Relaxed structures from a DFT study of interstitial Ta in SiC (P63mc)

They can include metastable forms and reference structures, such as a clean host or a free molecule. Learned potentials proposed many of the starting structures, and made any amorphous part.

A periodic cell (C80Si80Ta, charge -1), relaxed in HSE06:
161
Lattice="-6.1558 10.6622 0 7.6948 -2.6655 -10.0772 -12.3116 -5.3311 0" pbc="T T T"
Si -3.075 -5.264 -10.067
Si 1.538 -2.661 -10.075
Si 7.688 -2.663 -10.067
Si -1.524 -2.641 -10.075
Si -9.232 -0.006 -10.066
Si -6.093 -0.03 -10.063
Si -3.053 -0.008 -10.074
Si 0.015 0.005 -10.074
Si -1.555 2.642 -10.076
Si -7.685 2.672 -10.063
Si -3.111 5.324 -10.076
Si -0.071 5.29 -10.071
C -6.155 -5.327 -8.193
C -3.078 -5.307 -8.178
C -7.69 -2.665 -8.192
C -4.615 -2.66 -8.189
C -1.537 -2.656 -8.18
C 1.537 -2.662 -8.183
C 4.611 -2.671 -8.19
C -9.229 -0.002 -8.196
C -6.129 -0.013 -8.171
C -3.069 -0.005 -8.181
C 0.007 0.001 -8.181
C 3.078 0 -8.186
C -10.774 2.668 -8.197
C -7.687 2.67 -8.189
C -4.616 2.659 -8.187
C -1.548 2.656 -8.184
C 1.534 2.665 -8.19
C -6.161 5.337 -8.188
C -3.093 5.324 -8.184
C -0.033 5.312 -8.187
Si -4.615 -6.214 -7.573
Si -6.154 -3.552 -7.562
Si 0 -3.553 -7.555
Si -3.085 -3.547 -7.559
Si -7.685 -0.888 -7.569
Si 4.619 -0.887 -7.564
Si -9.23 1.78 -7.607
Si -6.152 1.77 -7.565
Si -3.081 1.77 -7.552
Si -0.004 1.777 -7.556
Si 3.081 1.78 -7.564
Si -4.628 4.438 -7.557
Si -7.7 4.45 -7.567
Si 1.532 4.452 -7.589
Si -3.084 7.103 -7.558
Si 0.002 7.096 -7.589
Si -4.605 -0.894 -7.543
Si -1.532 -0.883 -7.549
Si 1.542 -0.887 -7.544
Si -1.556 4.432 -7.549
C -7.696 -6.22 -5.666
C -9.234 -3.553 -5.666
C -6.163 -3.556 -5.665
C -3.103 -3.562 -5.68
C -10.768 -0.865 -5.702
C -7.692 -0.887 -5.669
C -4.613 -0.893 -5.65
C -1.538 -0.888 -5.653
C -12.292 1.767 -5.703
C -9.224 1.783 -5.691
C -6.153 1.776 -5.665
C -3.079 1.773 -5.655
C -0.001 1.778 -5.658
C -10.777 4.438 -5.674
C -7.697 4.445 -5.667
C -4.621 4.441 -5.659
C -1.545 4.438 -5.656
C -6.158 7.109 -5.657
C -3.08 7.106 -5.66
C 1.539 -0.888 -5.641
Si -1.572 -2.683 -5.084
Si -9.228 0.014 -5.06
Si -10.761 2.659 -5.062
Si -7.693 2.666 -5.05
Si 1.541 2.703 -5.097
Si 0.004 5.333 -5.059
Si -1.508 7.979 -5.098
Si -9.234 -5.331 -5.015
Si -6.155 -5.334 -5.04
Si -7.697 -2.661 -5.039
Si -4.629 -2.67 -5.037
Si -6.155 0.001 -5.039
Si -3.079 -0.002 -5.025
Si 0.003 0 -5.008
Si -4.618 2.664 -5.036
Si -1.542 2.664 -5.029
Si -9.243 5.323 -5.048
Si -6.161 5.329 -5.034
Si -3.081 5.328 -5.031
Si -4.618 7.998 -5.01
C -4.651 -2.674 -3.151
C -10.768 -2.524 -3.236
C -12.3 0.005 -3.168
C -9.219 0.028 -3.166
C -13.726 2.599 -3.236
C -10.746 2.656 -3.168
C -7.684 2.669 -3.157
C -12.306 5.327 -3.151
C -9.252 5.307 -3.158
C -7.827 7.921 -3.225
C -9.208 -5.315 -3.116
C -7.699 -2.655 -3.15
C -6.158 0.004 -3.148
C -3.091 -0.002 -3.14
C -0.027 0.015 -3.112
C -4.615 2.665 -3.147
C -1.543 2.669 -3.142
C -6.162 5.322 -3.146
C -3.075 5.325 -3.144
C -4.618 7.966 -3.114
Si -10.767 -4.17 -2.552
Si -15.149 3.424 -2.551
Si -7.685 -4.435 -2.496
Si -6.172 -1.772 -2.515
Si -3.135 -1.783 -2.514
Si -12.325 -1.744 -2.519
Si -9.214 -1.729 -2.52
Si -13.828 0.861 -2.52
Si -10.763 0.891 -2.524
Si -7.687 0.903 -2.521
Si -4.623 0.891 -2.513
Si -1.551 0.892 -2.492
Si -12.26 3.548 -2.521
Si -9.224 3.54 -2.523
Si -6.152 3.552 -2.517
Si -3.078 3.554 -2.513
Si -10.779 6.211 -2.516
Si -7.725 6.174 -2.517
Si -4.619 6.208 -2.495
Si -6.397 8.746 -2.55
Ta -16.932 4.44 -1.59
C -10.761 -4.225 -0.652
C -15.191 3.457 -0.651
C -6.174 -1.77 -0.621
C -12.316 -1.745 -0.628
C -9.224 -1.727 -0.627
C -13.823 0.871 -0.629
C -10.763 0.89 -0.626
C -7.684 0.905 -0.624
C -4.621 0.891 -0.621
C -1.556 0.895 -0.613
C -12.261 3.54 -0.626
C -9.221 3.538 -0.625
C -6.149 3.554 -0.623
C -3.076 3.555 -0.621
C -13.834 6.231 -0.616
C -10.779 6.211 -0.622
C -7.731 6.18 -0.627
C -4.617 6.204 -0.615
C -6.353 8.772 -0.649
C -9.29 8.87 -0.624
Si -13.843 -2.661 -0.006
Si -7.71 -2.657 -0.002
Si -15.38 0.005 -0.006
Si -12.305 0.004 -0.002
Si -3.084 -0.01 -0.004
Si -4.613 2.668 0
Si -12.314 5.319 -0.002
Si -6.163 5.334 -0.004

A periodic cell (C80Si80Ta, net moment 1 μB), relaxed in HSE06:
161
Lattice="-6.1558 10.6622 0 7.6948 -2.6655 -10.0772 -12.3116 -5.3311 0" pbc="T T T"
Si -3.075 -5.273 -10.058
Si 1.536 -2.66 -10.076
Si -1.529 -2.646 -10.075
Si 7.64 -2.635 -10.06
Si -6.102 -0.026 -10.055
Si -3.058 -0.006 -10.075
Si 0.009 0.002 -10.075
Si -1.55 2.647 -10.076
Si -7.636 2.7 -10.056
Si -3.103 5.326 -10.076
Si -0.06 5.296 -10.063
Si 3.079 5.27 -10.059
C -6.155 -5.327 -8.193
C -3.078 -5.31 -8.177
C -7.691 -2.664 -8.192
C -4.616 -2.661 -8.189
C -1.538 -2.658 -8.183
C 1.537 -2.662 -8.184
C 4.612 -2.669 -8.191
C -9.23 -0.001 -8.192
C -6.133 -0.01 -8.171
C -3.071 -0.004 -8.184
C 0.005 0.001 -8.183
C 3.078 0.001 -8.187
C -10.774 2.668 -8.193
C -7.687 2.67 -8.186
C -4.615 2.661 -8.188
C -1.546 2.658 -8.186
C 1.535 2.666 -8.191
C -6.16 5.336 -8.189
C -3.09 5.326 -8.186
C -0.028 5.315 -8.183
Si -4.615 -6.212 -7.566
Si -6.154 -3.552 -7.561
Si 0 -3.552 -7.557
Si -3.084 -3.546 -7.558
Si -7.684 -0.889 -7.563
Si -1.534 -0.884 -7.553
Si 4.619 -0.887 -7.565
Si -9.23 1.78 -7.586
Si -6.149 1.77 -7.559
Si -3.08 1.772 -7.553
Si -0.004 1.777 -7.558
Si 3.081 1.779 -7.565
Si -4.625 4.44 -7.557
Si -1.555 4.433 -7.55
Si 1.53 4.449 -7.58
Si -7.699 4.453 -7.561
Si -3.083 7.104 -7.56
Si -0.001 7.096 -7.58
Si -4.605 -0.893 -7.544
Si 1.541 -0.887 -7.549
C -7.694 -6.22 -5.667
C -9.234 -3.551 -5.667
C -6.162 -3.556 -5.665
C -3.1 -3.561 -5.676
C -10.769 -0.868 -5.693
C -7.693 -0.886 -5.668
C -4.614 -0.892 -5.653
C -1.54 -0.888 -5.657
C -12.294 1.769 -5.694
C -9.225 1.782 -5.684
C -6.153 1.777 -5.664
C -3.079 1.774 -5.658
C -0.001 1.78 -5.661
C -10.776 4.439 -5.672
C -7.697 4.445 -5.666
C -4.62 4.442 -5.661
C -1.543 4.44 -5.658
C -6.159 7.108 -5.66
C -3.078 7.106 -5.662
C 1.539 -0.888 -5.648
Si -1.568 -2.68 -5.083
Si -9.228 0.012 -5.055
Si -10.762 2.662 -5.057
Si 1.54 2.698 -5.093
Si 0.002 5.332 -5.056
Si -1.512 7.982 -5.094
Si -9.233 -5.33 -5.031
Si -6.154 -5.333 -5.042
Si -7.696 -2.66 -5.041
Si -4.629 -2.668 -5.039
Si -6.155 0.001 -5.039
Si -3.082 -0.001 -5.031
Si 0 0.001 -5.025
Si -7.691 2.667 -5.047
Si -4.617 2.665 -5.037
Si -1.542 2.666 -5.034
Si -9.241 5.324 -5.047
Si -6.16 5.328 -5.037
Si -3.08 5.328 -5.036
Si -4.618 7.997 -5.027
C -7.697 -2.653 -3.151
C -4.648 -2.673 -3.152
C -10.768 -2.53 -3.218
C -12.301 0.005 -3.166
C -9.221 0.026 -3.163
C -13.731 2.603 -3.219
C -10.748 2.657 -3.165
C -7.686 2.668 -3.156
C -12.303 5.328 -3.152
C -9.25 5.309 -3.157
C -7.82 7.925 -3.21
C -9.2 -5.31 -3.133
C -6.158 0.005 -3.15
C -3.093 -0.001 -3.144
C -0.034 0.019 -3.129
C -4.616 2.666 -3.148
C -1.543 2.671 -3.146
C -6.162 5.321 -3.148
C -3.074 5.325 -3.147
C -4.618 7.958 -3.131
Si -10.768 -4.187 -2.579
Si -15.165 3.431 -2.578
Si -6.383 8.754 -2.573
Si -7.676 -4.43 -2.509
Si -6.168 -1.769 -2.517
Si -3.137 -1.779 -2.514
Si -12.33 -1.743 -2.518
Si -9.209 -1.728 -2.519
Si -13.829 0.856 -2.519
Si -10.764 0.891 -2.522
Si -7.688 0.902 -2.521
Si -4.625 0.892 -2.516
Si -1.56 0.897 -2.506
Si -9.224 3.541 -2.522
Si -6.154 3.549 -2.518
Si -12.256 3.553 -2.519
Si -3.08 3.553 -2.516
Si -10.775 6.214 -2.517
Si -7.723 6.171 -2.517
Si -4.619 6.199 -2.508
Ta -16.931 4.441 -1.629
C -10.766 -4.284 -0.59
C -12.315 -1.753 -0.628
C -6.167 -1.768 -0.623
C -9.227 -1.74 -0.626
C -13.83 0.876 -0.629
C -10.766 0.89 -0.627
C -7.689 0.9 -0.624
C -4.625 0.892 -0.623
C -1.57 0.903 -0.624
C -15.246 3.481 -0.589
C -12.274 3.544 -0.626
C -9.224 3.542 -0.625
C -6.153 3.55 -0.624
C -3.078 3.554 -0.624
C -13.819 6.239 -0.626
C -10.773 6.214 -0.624
C -7.721 6.19 -0.627
C -4.618 6.187 -0.625
C -6.301 8.802 -0.589
C -9.275 8.874 -0.625
Si -13.849 -2.655 -0.004
Si -7.701 -2.649 -0.001
Si -15.379 -0.003 -0.004
Si -12.305 0.005 -0.001
Si -3.094 -0.008 -0.003
Si -4.616 2.667 0
Si -12.301 5.322 0
Si -6.167 5.324 -0.003

A periodic cell (C80Si80Ta, charge +1), relaxed in HSE06:
161
Lattice="-6.1558 10.6622 0 7.6948 -2.6655 -10.0772 -12.3116 -5.3311 0" pbc="T T T"
Si -1.538 -2.638 -10.054
Si 1.545 -2.65 -10.076
Si -6.146 -0.005 -10.076
Si -3.06 5.328 -10.071
Si -3.16 -5.3 -9.982
Si 0.086 -5.283 -9.993
Si -7.707 2.579 -9.978
Si -4.59 2.653 -10.048
Si 1.51 7.98 -10.024
C -6.152 -5.333 -8.194
C -7.691 -2.662 -8.196
C -4.615 -2.663 -8.188
C -1.54 -2.657 -8.176
C 1.537 -2.666 -8.191
C 4.612 -2.672 -8.192
C -9.233 0.006 -8.194
C -6.153 0.002 -8.187
C -3.083 0.003 -8.192
C -0.004 0.002 -8.195
C 3.079 0 -8.197
C -10.796 2.652 -8.15
C -4.603 2.66 -8.165
C -1.539 2.666 -8.192
C 1.54 2.669 -8.197
C -3.076 5.328 -8.183
C -0.006 5.331 -8.193
C -3.081 -5.309 -8.13
C -7.673 2.651 -8.127
C -6.143 5.338 -8.14
Si -6.154 -3.553 -7.568
Si -7.693 -0.886 -7.567
Si -4.619 -0.888 -7.558
Si -1.551 -0.886 -7.572
Si 1.537 -0.89 -7.578
Si 4.619 -0.896 -7.577
Si -0.003 1.781 -7.578
Si 3.082 1.78 -7.579
Si -1.538 4.439 -7.557
Si 1.535 4.45 -7.577
Si -3.081 7.107 -7.558
Si -4.622 -6.228 -7.548
Si -3.079 -3.535 -7.532
Si 0 -3.539 -7.54
Si -9.242 1.778 -7.548
Si -6.135 1.767 -7.527
Si -3.069 1.774 -7.549
Si -7.689 4.445 -7.539
Si -4.602 4.436 -7.535
Si -0.014 7.1 -7.542
C -7.686 -6.229 -5.688
C -9.229 -3.551 -5.689
C -6.155 -3.557 -5.669
C -10.775 -0.874 -5.688
C -7.697 -0.884 -5.668
C -4.627 -0.892 -5.662
C -1.574 -0.904 -5.692
C 1.53 -0.894 -5.688
C -12.32 1.772 -5.652
C -9.233 1.791 -5.665
C -3.077 1.772 -5.657
C -0.01 1.775 -5.688
C -10.763 4.435 -5.666
C -7.689 4.446 -5.652
C -1.539 4.44 -5.661
C -6.16 7.113 -5.652
C -3.082 7.108 -5.662
C -3.084 -3.551 -5.647
C -6.148 1.773 -5.642
C -4.612 4.44 -5.648
Si -6.14 -5.344 -5.086
Si -7.696 -2.666 -5.064
Si -9.237 0.022 -5.085
Si -0.047 -0.024 -5.128
Si 3.085 -0.005 -5.102
Si 1.538 2.676 -5.103
Si -4.62 -2.664 -5.035
Si -1.547 -2.67 -5.036
Si -6.157 -0.001 -5.033
Si -3.093 -0.003 -5.041
Si -10.777 2.663 -5.041
Si -7.689 2.671 -5.036
Si -4.612 2.664 -5.027
Si -1.543 2.663 -5.044
Si -9.229 5.331 -5.037
Si -6.151 5.333 -5.033
Si -3.076 5.331 -5.035
Si -0.004 5.33 -5.041
Si -4.62 7.996 -5.043
Si -1.543 7.994 -5.042
C -9.228 -5.368 -3.225
C -7.681 -2.657 -3.157
C -10.804 -2.64 -3.225
C -0.134 -0.076 -3.231
C -3.104 -0.007 -3.153
C -9.236 0.102 -3.194
C -10.769 2.668 -3.153
C -1.549 2.66 -3.151
C -12.225 5.28 -3.195
C -9.22 5.325 -3.15
C -4.624 7.994 -3.15
C -4.621 -2.669 -3.145
C -12.312 0 -3.149
C -6.163 0.001 -3.143
C -13.85 2.667 -3.149
C -7.687 2.682 -3.149
C -4.617 2.667 -3.143
C -6.149 5.334 -3.147
C -3.075 5.333 -3.147
C -7.709 7.981 -3.15
Si -10.935 -4.535 -2.972
Si -7.51 -4.519 -2.607
Si -9.209 -1.58 -2.615
Si -12.333 -1.776 -2.524
Si -6.144 -1.769 -2.504
Si -3.083 -1.781 -2.516
Si -13.852 0.888 -2.517
Si -10.794 0.914 -2.514
Si -7.674 0.925 -2.512
Si -4.626 0.892 -2.516
Si -1.588 0.887 -2.518
Si -15.398 3.538 -2.523
Si -12.299 3.525 -2.514
Si -9.229 3.556 -2.516
Si -6.15 3.563 -2.517
Si -3.084 3.556 -2.517
Si -10.731 6.22 -2.512
Si -7.69 6.211 -2.517
Si -4.615 6.217 -2.518
Si -6.179 8.846 -2.516
Ta -9.358 -3.624 -1.645
C -12.326 -1.765 -0.631
C -6.122 -1.759 -0.618
C -13.848 0.891 -0.625
C -10.772 0.896 -0.624
C -7.694 0.9 -0.623
C -4.616 0.895 -0.624
C -1.546 0.881 -0.628
C -15.385 3.536 -0.63
C -12.306 3.553 -0.625
C -9.233 3.556 -0.625
C -6.154 3.559 -0.625
C -3.078 3.557 -0.625
C -10.762 6.216 -0.621
C -7.692 6.218 -0.625
C -4.615 6.22 -0.626
C -9.23 8.883 -0.626
C -6.162 8.884 -0.627
C -9.191 -1.717 -0.542
C -13.775 6.225 -0.54
C -10.814 -4.47 -0.367
Si -12.312 0.011 0.001
Si -3.084 -0.005 -0.002
Si -10.769 2.67 0.001
Si -7.692 2.675 -0.003
Si -4.616 2.67 -0.006
Si -1.547 2.661 -0.005
Si -9.226 5.33 0
Si -6.153 5.333 -0.006
Si -3.075 5.334 -0.005
Si -7.698 7.993 -0.002
Si -4.623 7.994 -0.004

A periodic cell (C80Si80Ta, charge +3), relaxed in HSE06:
161
Lattice="-6.1558 10.6622 0 7.6948 -2.6655 -10.0772 -12.3116 -5.3311 0" pbc="T T T"
Si -3.079 -5.333 -10.073
Si 0.015 -5.323 -10.074
Si -4.62 -2.667 -10.068
Si -1.541 -2.671 -10.063
Si 1.537 -2.664 -10.075
Si -6.157 -0.001 -10.072
Si -3.08 0.002 -10.062
Si 0.001 -0.006 -10.066
Si -4.601 2.674 -10.074
Si -1.537 2.667 -10.072
C -7.562 2.741 -8.299
C -6.16 -5.337 -8.188
C -3.083 -5.347 -8.182
C -7.702 -2.667 -8.188
C -4.624 -2.669 -8.184
C -1.551 -2.676 -8.182
C 1.522 -2.662 -8.189
C 4.523 -2.62 -8.24
C -9.259 -0.036 -8.243
C -6.17 0.003 -8.182
C -3.084 -0.001 -8.181
C -0.011 -0.02 -8.184
C 3.071 -0.006 -8.195
Si -9.081 1.864 -8.169
C 1.532 2.561 -8.234
C -10.816 2.661 -8.243
C -4.6 2.671 -8.186
C -1.533 2.666 -8.184
C -6.144 5.341 -8.187
C -3.076 5.334 -8.191
C 0.001 5.331 -8.193
Si 1.5 4.25 -7.693
Si -0.186 7.17 -7.696
Si -4.623 -6.203 -7.55
Si -6.155 -3.554 -7.556
Si -3.085 -3.556 -7.553
Si -0.008 -3.549 -7.556
Si -7.682 -0.903 -7.551
Si -4.618 -0.893 -7.553
Si -1.551 -0.902 -7.554
Si 1.531 -0.894 -7.556
Si 4.599 -0.86 -7.56
Si -0.029 1.734 -7.557
Si 3.095 1.746 -7.56
Si -6.119 1.777 -7.559
Si -3.074 1.773 -7.554
Si -4.615 4.444 -7.553
Si -7.677 4.473 -7.56
Si -3.128 7.103 -7.561
Si -1.562 4.429 -7.549
Ta -10.488 1.053 -6.597
C -7.694 -6.216 -5.67
C -9.23 -3.557 -5.67
C -6.153 -3.553 -5.665
C -3.078 -3.553 -5.663
C -10.787 -0.898 -5.654
C -7.674 -0.904 -5.655
C -4.615 -0.89 -5.663
C -1.54 -0.889 -5.664
C 1.539 -0.89 -5.665
C -12.326 1.77 -5.654
C -6.161 1.779 -5.664
C -3.079 1.773 -5.663
C 0 1.779 -5.669
C -7.698 4.435 -5.664
C -4.618 4.444 -5.663
C -1.556 4.433 -5.661
C -10.775 4.468 -5.653
C -6.157 7.106 -5.664
C -3.075 7.107 -5.671
C -9.196 1.798 -5.384
Si -6.169 -5.312 -5.033
Si -7.684 -2.687 -5.033
Si -4.614 -2.664 -5.036
Si -1.539 -2.664 -5.044
Si -6.133 0.002 -5.031
Si -3.076 -0.003 -5.042
Si -0.002 -0.007 -5.046
Si 3.072 -0.004 -5.042
Si 1.542 2.63 -5.036
Si -7.626 2.704 -4.956
Si -4.607 2.671 -5.037
Si -1.546 2.653 -5.036
Si -9.22 5.35 -5.029
Si -6.15 5.335 -5.038
Si -3.091 5.332 -5.035
Si -0.074 5.289 -4.96
Si -4.622 7.997 -5.045
Si -1.567 8.017 -5.036
Si -9.127 -0.119 -4.86
Si -10.821 2.817 -4.859
C -9.225 -5.326 -3.156
C -10.767 -2.658 -3.155
C -7.691 -2.659 -3.154
C -4.617 -2.666 -3.151
C -3.081 0 -3.156
C -0.001 0.002 -3.16
C -13.84 2.666 -3.155
C -4.611 2.669 -3.154
C -1.535 2.669 -3.154
C -12.304 5.331 -3.154
C -6.154 5.328 -3.151
C -3.072 5.332 -3.153
C -7.697 7.995 -3.158
C -4.614 7.995 -3.159
C -12.311 0 -3.115
C -9.224 -0.023 -3.053
C -6.157 0.003 -3.149
C -10.785 2.686 -3.051
C -7.673 2.676 -3.096
C -9.229 5.33 -3.145
Si -6.16 8.883 -2.553
Si -10.772 -4.443 -2.543
Si -7.674 -4.431 -2.544
Si -12.312 -1.789 -2.505
Si -9.226 -1.812 -2.473
Si -6.149 -1.774 -2.517
Si -3.079 -1.777 -2.532
Si -13.86 0.893 -2.504
Si -10.778 0.885 -2.475
Si -7.669 0.895 -2.476
Si -4.617 0.894 -2.531
Si -1.546 0.892 -2.542
Si -15.388 3.555 -2.543
Si -12.336 3.578 -2.473
Si -9.211 3.573 -2.473
Si -6.135 3.558 -2.503
Si -3.074 3.554 -2.521
Si -10.767 6.224 -2.516
Si -7.69 6.222 -2.527
Si -4.614 6.214 -2.54
C -13.803 6.246 -0.668
C -6.163 8.88 -0.656
C -10.766 -4.439 -0.646
C -12.309 -1.781 -0.617
C -9.233 -1.79 -0.598
C -6.151 -1.77 -0.625
C -13.852 0.892 -0.616
C -10.775 0.887 -0.601
C -7.697 0.885 -0.602
C -4.632 0.897 -0.642
C -1.552 0.896 -0.648
C -6.151 3.54 -0.624
C -15.382 3.558 -0.646
C -12.32 3.561 -0.597
C -9.23 3.556 -0.598
C -3.076 3.554 -0.625
C -10.762 6.221 -0.623
C -7.691 6.215 -0.627
C -4.615 6.204 -0.646
C -9.236 8.888 -0.631
Si -3.105 0.012 -0.061
Si -0.017 0.003 -0.092
Si -6.155 5.304 -0.052
Si -15.322 5.369 -0.118
Si -4.622 7.98 -0.091
Si -4.614 2.664 -0.007
Si -1.54 2.668 -0.007
Si -3.075 5.327 -0.006
Si -10.774 7.997 -0.006
Si -7.699 7.994 -0.045

A periodic cell (C80Si80Ta, charge +4, net moment 1 μB), relaxed in HSE06:
161
Lattice="-6.1558 10.6622 0 7.6948 -2.6655 -10.0772 -12.3116 -5.3311 0" pbc="T T T"
Si -3.078 -5.328 -10.074
Si -4.618 -2.666 -10.071
Si -1.54 -2.669 -10.068
Si -6.151 -0.002 -10.074
Si -3.077 0.002 -10.067
Si -0.002 -0.009 -10.073
C -7.567 2.738 -8.269
C -6.16 -5.336 -8.189
C -3.079 -5.34 -8.184
C -7.7 -2.668 -8.189
C -4.621 -2.667 -8.187
C -1.549 -2.673 -8.187
C 1.52 -2.66 -8.194
C 4.508 -2.609 -8.25
C -9.251 -0.013 -8.204
C -6.161 0.003 -8.184
C -3.079 0 -8.186
C -0.01 -0.021 -8.19
C 3.07 -0.005 -8.198
C 1.534 2.542 -8.247
C -10.792 2.655 -8.204
C -4.594 2.672 -8.19
C -1.529 2.668 -8.187
C -6.14 5.345 -8.191
C -3.071 5.336 -8.192
C 0.015 5.339 -8.183
Si -9.063 1.875 -8.018
Si 1.512 4.226 -7.737
Si -0.201 7.192 -7.739
Si -6.151 -3.551 -7.557
Si -3.082 -3.549 -7.554
Si -0.008 -3.545 -7.558
Si -7.666 -0.908 -7.55
Si -4.609 -0.893 -7.555
Si -1.548 -0.901 -7.557
Si 1.53 -0.893 -7.558
Si 4.597 -0.852 -7.561
Si -0.032 1.728 -7.559
Si 3.101 1.741 -7.56
Si -6.101 1.773 -7.559
Si -3.07 1.772 -7.557
Si -4.613 4.445 -7.556
Si -7.671 4.49 -7.559
Si -3.135 7.103 -7.562
Si -4.619 -6.187 -7.549
Si -1.565 4.427 -7.548
Ta -10.621 0.976 -6.551
C -7.694 -6.215 -5.67
C -9.229 -3.557 -5.67
C -6.151 -3.552 -5.666
C -3.075 -3.548 -5.664
C -10.782 -0.923 -5.653
C -7.658 -0.911 -5.662
C -4.609 -0.891 -5.665
C -1.538 -0.889 -5.665
C 1.54 -0.889 -5.665
C -12.346 1.786 -5.653
C -6.152 1.776 -5.669
C -3.077 1.772 -5.666
C -0.002 1.774 -5.67
C -7.695 4.445 -5.668
C -4.62 4.444 -5.665
C -1.564 4.428 -5.662
C -10.773 4.485 -5.659
C -6.157 7.109 -5.666
C -3.081 7.107 -5.671
C -9.182 1.806 -5.535
Si -6.171 -5.305 -5.031
Si -7.679 -2.693 -5.031
Si -4.61 -2.662 -5.036
Si -1.537 -2.661 -5.044
Si -6.121 0.001 -5.031
Si -3.072 -0.005 -5.042
Si -0.003 -0.012 -5.044
Si 3.07 -0.006 -5.038
Si -1.549 2.643 -5.033
Si 1.537 2.604 -5.025
Si -7.616 2.71 -4.986
Si -4.602 2.671 -5.04
Si -6.147 5.341 -5.039
Si -3.101 5.333 -5.033
Si -9.214 5.361 -5.028
Si -4.627 8 -5.044
Si -1.592 8.025 -5.025
Si -9.103 -0.129 -4.883
Si -10.817 2.843 -4.881
Si -0.107 5.269 -4.937
C -9.227 -5.328 -3.151
C -7.691 -2.661 -3.153
C -4.615 -2.665 -3.152
C -6.155 0.002 -3.154
C -3.079 0 -3.154
C 0 0.002 -3.155
C -4.611 2.668 -3.159
C -1.536 2.667 -3.151
C -12.305 5.332 -3.153
C -6.155 5.329 -3.151
C -3.074 5.332 -3.151
C -7.695 7.996 -3.156
C -4.614 7.996 -3.155
C -10.769 -2.662 -3.15
C -12.312 -0.001 -3.111
C -9.225 -0.013 -3.081
C -13.844 2.667 -3.149
C -10.776 2.68 -3.079
C -7.687 2.668 -3.127
C -9.229 5.332 -3.147
Si -6.159 8.884 -2.55
Si -10.773 -4.448 -2.534
Si -7.679 -4.434 -2.536
Si -12.314 -1.796 -2.5
Si -9.225 -1.809 -2.482
Si -6.147 -1.775 -2.519
Si -3.078 -1.777 -2.533
Si -13.867 0.895 -2.499
Si -10.775 0.887 -2.483
Si -7.667 0.895 -2.487
Si -4.617 0.894 -2.535
Si -1.543 0.888 -2.537
Si -15.393 3.556 -2.534
Si -12.334 3.577 -2.482
Si -9.21 3.575 -2.484
Si -6.14 3.553 -2.52
Si -3.077 3.553 -2.521
Si -10.766 6.226 -2.517
Si -7.69 6.224 -2.529
Si -4.616 6.216 -2.536
C -13.813 6.241 -0.655
C -10.767 -4.442 -0.632
C -12.31 -1.78 -0.616
C -9.233 -1.786 -0.607
C -6.15 -1.771 -0.627
C -13.852 0.891 -0.616
C -10.774 0.888 -0.612
C -7.698 0.885 -0.613
C -4.635 0.898 -0.648
C -1.549 0.893 -0.635
C -6.156 3.534 -0.639
C -15.384 3.558 -0.632
C -12.316 3.559 -0.606
C -9.23 3.556 -0.608
C -3.078 3.554 -0.626
C -10.762 6.222 -0.625
C -7.691 6.217 -0.626
C -4.616 6.208 -0.634
C -9.234 8.888 -0.629
C -6.158 8.883 -0.646
Si -3.112 0.015 -0.072
Si -0.012 0.002 -0.084
Si -6.157 5.295 -0.066
Si -15.334 5.363 -0.1
Si -7.697 7.996 -0.054
Si -4.62 7.985 -0.083
Si -7.68 -2.655 0
Si -6.16 0.001 -0.004
Si -4.616 2.663 -0.013
Si -1.541 2.671 -0.006
Si -12.294 5.338 0
Si -9.234 5.332 0
Si -3.073 5.325 -0.006
Si -10.775 7.996 -0.009
